Relaxed crystal structures

LaVS4 (P4/nbm), relaxed in r2SCAN+rVV10:
{"group": "P4/nbm", "origin": 2, "cell": {"a": 7.043, "c": 5.659}, "sites": [["La", "2a", 0.25, 0.25, 0], ["V", "2d", 0.75, 0.25, 0.5], ["S", "8m", 0.0835, 0.9165, 0.256]]}

LaVS4 (I41/acd), relaxed in r2SCAN+rVV10:
{"group": "I4_1/acd", "origin": 2, "cell": {"a": 11.173, "c": 19.48}, "sites": [["La", "8a", 0, 0.25, 0.375], ["La", "8b", 0, 0.25, 0.125], ["V", "16e", 0.0358, 0, 0.25], ["S", "32g", 0.1353, 0.1632, 0.2471], ["S", "32g", -0.0741, 0.0042, 0.3392]]}

LaVS4 (P21/c), relaxed in r2SCAN+rVV10:
{"group": "P2_1/c", "cell": {"a": 12.067, "b": 6.581, "c": 6.08, "beta": 90.71}, "sites": [["La", "4e", 0.3118, 0.0123, 0.3538], ["V", "4e", -0.0002, 0.1065, 0.2334], ["S", "4e", 0.1129, 0.1393, 0.5713], ["S", "4e", 0.1181, 0.645, 0.5889], ["S", "4e", 0.3333, 0.967, 0.8628], ["S", "4e", 0.4534, 0.1486, 0.7157]]}

LaVS4 (P-1), relaxed in r2SCAN+rVV10:
{"group": "P-1", "cell": {"a": 5.554, "b": 6.515, "c": 41.811, "alpha": 91.24, "beta": 90.4, "gamma": 90.1}, "sites": [["S", "2i", 0.1864, 0.0002, 0], ["S", "2i", 0.6864, 0.4994, 0], ["La", "2i", 1.0026, 0.7376, 0.0529], ["La", "2i", 0.5022, 0.2376, 0.0529], ["S", "2i", 0.5037, 0.7979, 0.0695], ["S", "2i", 1.0031, 0.298, 0.0694], ["S", "2i", 1.0054, 0.7746, 0.1212], ["S", "2i", 0.5065, 0.2744, 0.1213], ["La", "2i", 1.0106, 0.3379, 0.1389], ["La", "2i", 0.504, 0.8359, 0.1391], ["S", "2i", 0.1645, 0.0209, 0.1934], ["S", "2i", 0.8019, 0.0985, 0.1877], ["S", "2i", 0.7162, 0.5987, 0.1886], ["S", "2i", 0.3508, 0.5268, 0.1929], ["La", "2i", 1.0167, 0.7756, 0.2464], ["La", "2i", 0.5113, 0.2717, 0.2436], ["S", "2i", 0.5149, 0.8483, 0.259], ["S", "2i", 1.0095, 0.3454, 0.2582], ["S", "2i", 0.581, 0.11, 0.3266], ["S", "2i", 0.581, 0.5929, 0.3266], ["S", "2i", 0.0803, 0.3505, 0.3289], ["S", "2i", 0.076, 0.8496, 0.3278], ["V", "2i", 0.2607, 0.1151, 0.3615], ["V", "2i", 0.262, 0.5954, 0.3616], ["V", "2i", 0.767, 0.3562, 0.3642], ["V", "2i", 0.7182, 0.8558, 0.36], ["S", "2i", 0.9147, 0.1045, 0.3953], ["S", "2i", 0.9149, 0.6169, 0.3952], ["S", "2i", 0.4195, 0.3602, 0.3971], ["S", "2i", 0.4105, 0.8604, 0.396], ["S", "2i", 0.5824, 0.1196, 0.4657], ["S", "2i", 0.5833, 0.6207, 0.4656], ["S", "2i", 0.0816, 0.3707, 0.4659], ["S", "2i", 0.0824, 0.8697, 0.4659], ["V", "2i", 0.2492, 0.1251, 0.4997], ["V", "2i", 0.2553, 0.6252, 0.5]]}

LaVS4 (P21/m), relaxed in r2SCAN+rVV10:
{"group": "P2_1/m", "cell": {"a": 7.21, "b": 3.839, "c": 9.563, "beta": 112.73}, "sites": [["La", "2e", 0.49, 0.25, 0.7574], ["V", "2e", 0.0613, 0.25, 0.8674], ["S", "2e", 0.173, 0.25, 0.1475], ["S", "2e", 0.3023, 0.75, 0.8983], ["S", "2e", -0.0172, 0.25, 0.6197], ["S", "2e", 0.6754, 0.25, 0.5084]]}

LaVS4 (P-1), relaxed in r2SCAN+rVV10:
{"group": "P-1", "cell": {"a": 5.921, "b": 9.004, "c": 30.685, "alpha": 87.42, "beta": 89.01, "gamma": 70.73}, "sites": [["S", "2i", 0.9395, 0.121, 0], ["S", "2i", 0.2499, 0.5, 0], ["S", "2i", 0.5606, 0.8791, 0], ["La", "2i", 0.2488, -0.0125, 0.0789], ["La", "2i", 0.5832, 0.3216, 0.0696], ["La", "2i", 0.9146, 0.6581, 0.0697], ["S", "2i", 0.7476, -0.0148, 0.0992], ["S", "2i", 0.0834, 0.319, 0.0955], ["S", "2i", 0.4153, 0.6519, 0.0963], ["S", "2i", 0.243, -0.0256, 0.1731], ["S", "2i", 0.5864, 0.3069, 0.1685], ["S", "2i", 0.9153, 0.6427, 0.1686], ["La", "2i", 0.7402, -0.0305, 0.195], ["La", "2i", 0.0908, 0.3109, 0.1899], ["La", "2i", 0.4224, 0.6334, 0.192], ["S", "2i", -0.0111, -0.0327, 0.2736], ["S", "2i", 0.7953, 0.3612, 0.2676], ["S", "2i", 0.59, 0.7671, 0.2662], ["S", "2i", 0.3956, 0.1572, 0.266], ["S", "2i", 0.2034, 0.5524, 0.2694], ["V", "2i", 0.3476, -0.0393, 0.3166], ["V", "2i", 0.1392, 0.3371, 0.3148], ["V", "2i", 0.9002, 0.7523, 0.3135], ["V", "2i", 0.6924, 0.17, 0.3155], ["V", "2i", 0.5629, 0.5466, 0.315], ["S", "2i", 0.6594, -0.0514, 0.3605], ["S", "2i", 0.4547, 0.3543, 0.3602], ["S", "2i", 0.2652, 0.7448, 0.3517], ["S", "2i", 0.0471, 0.1461, 0.3582], ["S", "2i", 0.8731, 0.5413, 0.3599], ["V", "2i", 0.2737, -0.0001, 0.5001], ["S", "2i", 0.8937, 0.2123, 0.4972], ["S", "2i", 0.9533, 0.0817, 0.5532], ["S", "2i", 0.3927, 0.206, 0.5339], ["S", "2i", 0.4342, 0.1381, 0.4442], ["S", "2i", 0.3255, 0.3505, 0.4768]]}

LaVS4 (P1), relaxed in r2SCAN+rVV10:
{"group": "P1", "cell": {"a": 5.941, "b": 9.01, "c": 31.442, "alpha": 93.41, "beta": 93.24, "gamma": 109.11}, "sites": [["La", "1a", 0, 0, 0], ["La", "1a", 0.0042, 0.2222, 0.6221], ["La", "1a", 0.0981, 0.2931, 0.8765], ["La", "1a", 0.2051, 0.589, 0.7401], ["La", "1a", 0.2994, 0.6598, 0.9945], ["La", "1a", 0.3037, 0.882, 0.6165], ["La", "1a", 0.4371, 0.9647, 0.8856], ["La", "1a", 0.5368, 0.2517, 0.7402], ["La", "1a", 0.6472, 0.3354, 0.995], ["La", "1a", 0.6562, 0.5467, 0.6217], ["La", "1a", 0.7664, 0.6304, 0.8765], ["La", "1a", 0.8661, 0.9174, 0.731], ["V", "1a", 0.0333, 0.2539, 0.4983], ["V", "1a", 0.0834, 0.9546, 0.3039], ["V", "1a", 0.0891, 0.2529, 0.1144], ["V", "1a", 0.2121, 0.6296, 0.5021], ["V", "1a", 0.2678, 0.6283, 0.1185], ["V", "1a", 0.4237, 0.057, 0.5008], ["V", "1a", 0.4371, 0.0453, 0.1187], ["V", "1a", 0.5829, 0.9533, 0.3038], ["V", "1a", 0.6447, 0.454, 0.1167], ["V", "1a", 0.6568, 0.4277, 0.5002], ["V", "1a", 0.8689, 0.8383, 0.4976], ["V", "1a", 0.8804, 0.8238, 0.1157], ["S", "1a", 0.0284, 0.2458, 0.7148], ["S", "1a", 0.0914, 0.8203, 0.8083], ["S", "1a", 0.1205, 0.0516, 0.5471], ["S", "1a", 0.1401, 0.3238, 0.9731], ["S", "1a", 0.1467, 0.0544, 0.1598], ["S", "1a", 0.1555, 0.8272, 0.4558], ["S", "1a", 0.163, 0.5583, 0.6434], ["S", "1a", 0.1833, 0.8301, 0.0694], ["S", "1a", 0.2118, 0.0617, 0.8083], ["S", "1a", 0.2614, 0.7896, 0.3405], ["S", "1a", 0.2747, 0.6363, 0.9018], ["S", "1a", 0.2812, 0.8884, 0.2451], ["S", "1a", 0.3291, 0.4469, 0.5458], ["S", "1a", 0.3491, 0.4558, 0.1635], ["S", "1a", 0.3533, 0.2333, 0.4565], ["S", "1a", 0.356, 0.9115, 0.711], ["S", "1a", 0.372, 0.455, 0.3709], ["S", "1a", 0.3751, 0.2237, 0.0687], ["S", "1a", 0.3829, 0.02, 0.3629], ["S", "1a", 0.4016, 0.4412, 0.8083], ["S", "1a", 0.4045, 0.1186, 0.2677], ["S", "1a", 0.4845, 0.9925, 0.9777], ["S", "1a", 0.4995, 0.2231, 0.6434], ["S", "1a", 0.5205, 0.8533, 0.5403], ["S", "1a", 0.5536, 0.8521, 0.1545], ["S", "1a", 0.5547, 0.6231, 0.4638], ["S", "1a", 0.5705, 0.6239, 0.0699], ["S", "1a", 0.5913, 0.8203, 0.8083], ["S", "1a", 0.61, 0.3029, 0.902], ["S", "1a", 0.6399, 0.4021, 0.3539], ["S", "1a", 0.6931, 0.5792, 0.7146], ["S", "1a", 0.7118, 0.0618, 0.8083], ["S", "1a", 0.7229, 0.7309, 0.2942], ["S", "1a", 0.7321, 0.2575, 0.5469], ["S", "1a", 0.7481, 0.2596, 0.1537], ["S", "1a", 0.7511, 0.0308, 0.4615], ["S", "1a", 0.783, 0.0288, 0.076], ["S", "1a", 0.7937, 0.8454, 0.3536], ["S", "1a", 0.8037, 0.6589, 0.9732], ["S", "1a", 0.8187, 0.8895, 0.6388], ["S", "1a", 0.8692, 0.06, 0.2535], ["S", "1a", 0.9015, 0.4409, 0.8082], ["S", "1a", 0.9279, 0.6592, 0.5478], ["S", "1a", 0.9472, 0.9706, 0.9055], ["S", "1a", 0.9479, 0.1767, 0.3126], ["S", "1a", 0.9476, 0.649, 0.1608], ["S", "1a", 0.9527, 0.4262, 0.4534], ["S", "1a", 0.973, 0.4356, 0.0709]]}

LaVS4 (P21/c), relaxed in r2SCAN+rVV10:
{"group": "P2_1/n", "cell": {"a": 8.45, "b": 8.948, "c": 7.65, "beta": 102.08}, "sites": [["La", "4e", 0.2689, 0.1704, 0.1151], ["V", "4e", 0.2982, 0.1716, 0.6232], ["S", "4e", 0.212, 0.0044, 0.4219], ["S", "4e", 0.3835, 0.3597, 0.4964], ["S", "4e", 0.4869, 0.1024, 0.8328], ["S", "4e", 0.1104, 0.2394, 0.7518]]}

LaVS4 (P1), relaxed in r2SCAN+rVV10:
{"group": "P1", "cell": {"a": 5.935, "b": 6.981, "c": 12.307, "alpha": 77.68, "beta": 89.63, "gamma": 86.38}, "sites": [["La", "1a", 0, 0, 0], ["La", "1a", 0.1257, 0.7683, 0.6155], ["La", "1a", 0.4554, 0.4926, 0.9982], ["La", "1a", 0.7094, 0.2818, 0.6142], ["V", "1a", 0.088, 0.3757, 0.3074], ["V", "1a", 0.0888, 0.8734, 0.3062], ["V", "1a", 0.5583, 0.1373, 0.3102], ["V", "1a", 0.559, 0.6369, 0.3056], ["S", "1a", 0.0695, 0.6954, 0.8651], ["S", "1a", 0.0807, 0.0752, 0.7501], ["S", "1a", 0.1825, 0.3325, 0.6536], ["S", "1a", 0.2318, 0.6713, 0.1821], ["S", "1a", 0.2428, 0.1733, 0.1855], ["S", "1a", 0.4051, 0.3416, 0.4216], ["S", "1a", 0.4059, 0.835, 0.4212], ["S", "1a", 0.4988, 0.9208, 0.9725], ["S", "1a", 0.5673, 0.5924, 0.7407], ["S", "1a", 0.5877, 0.1832, 0.8727], ["S", "1a", 0.6377, 0.8631, 0.6451], ["S", "1a", 0.7355, 0.4177, 0.202], ["S", "1a", 0.7414, 0.9232, 0.2039], ["S", "1a", 0.9023, 0.5878, 0.4242], ["S", "1a", 0.9144, 0.0903, 0.427], ["S", "1a", 0.9796, 0.4395, 0.9688]]}

LaVS4 (P-1), relaxed in r2SCAN+rVV10:
{"group": "P-1", "cell": {"a": 12.222, "b": 6.627, "c": 6.114, "alpha": 90.06, "beta": 85.08, "gamma": 100.19}, "sites": [["La", "2i", 0.3111, 0.3368, 0.072], ["La", "2i", 0.3122, 0.8365, 0.4942], ["V", "1a", 0, 0, 0], ["V", "1c", 0, 0.5, 0], ["V", "2i", 0.0016, 0.2475, 0.5048], ["S", "2i", 0.1121, 0.7894, 0.8073], ["S", "2i", 0.1151, 0.2906, 0.8157], ["S", "2i", 0.1202, 0.0362, 0.3088], ["S", "2i", 0.1192, 0.534, 0.317], ["S", "2i", 0.3299, 0.7922, 0.9877], ["S", "2i", 0.3316, 0.2931, 0.5721], ["S", "2i", 0.4617, 0.7157, 0.1496], ["S", "2i", 0.4618, 0.2152, 0.3625]]}

LaVS4 (P-1), relaxed in r2SCAN+rVV10:
{"group": "P-1", "cell": {"a": 12.127, "b": 6.631, "c": 6.123, "alpha": 91.34, "beta": 100.2, "gamma": 92.12}, "sites": [["La", "2i", 0.3089, 0.3837, 0.968], ["La", "2i", 0.3143, 0.8833, 0.4037], ["V", "2i", -0.0016, 0.1268, 0.7631], ["V", "2i", -0.0009, 0.6487, 0.7681], ["S", "2i", 0.1109, 0.8939, 0.6117], ["S", "2i", 0.1058, 0.3914, 0.6223], ["S", "2i", 0.1253, 0.1224, 0.1141], ["S", "2i", 0.1213, 0.6226, 0.1267], ["S", "2i", 0.3302, 0.8331, 0.9011], ["S", "2i", 0.3288, 0.3402, 0.4851], ["S", "2i", 0.4624, 0.725, 0.1309], ["S", "2i", 0.4591, 0.2263, 0.3419]]}
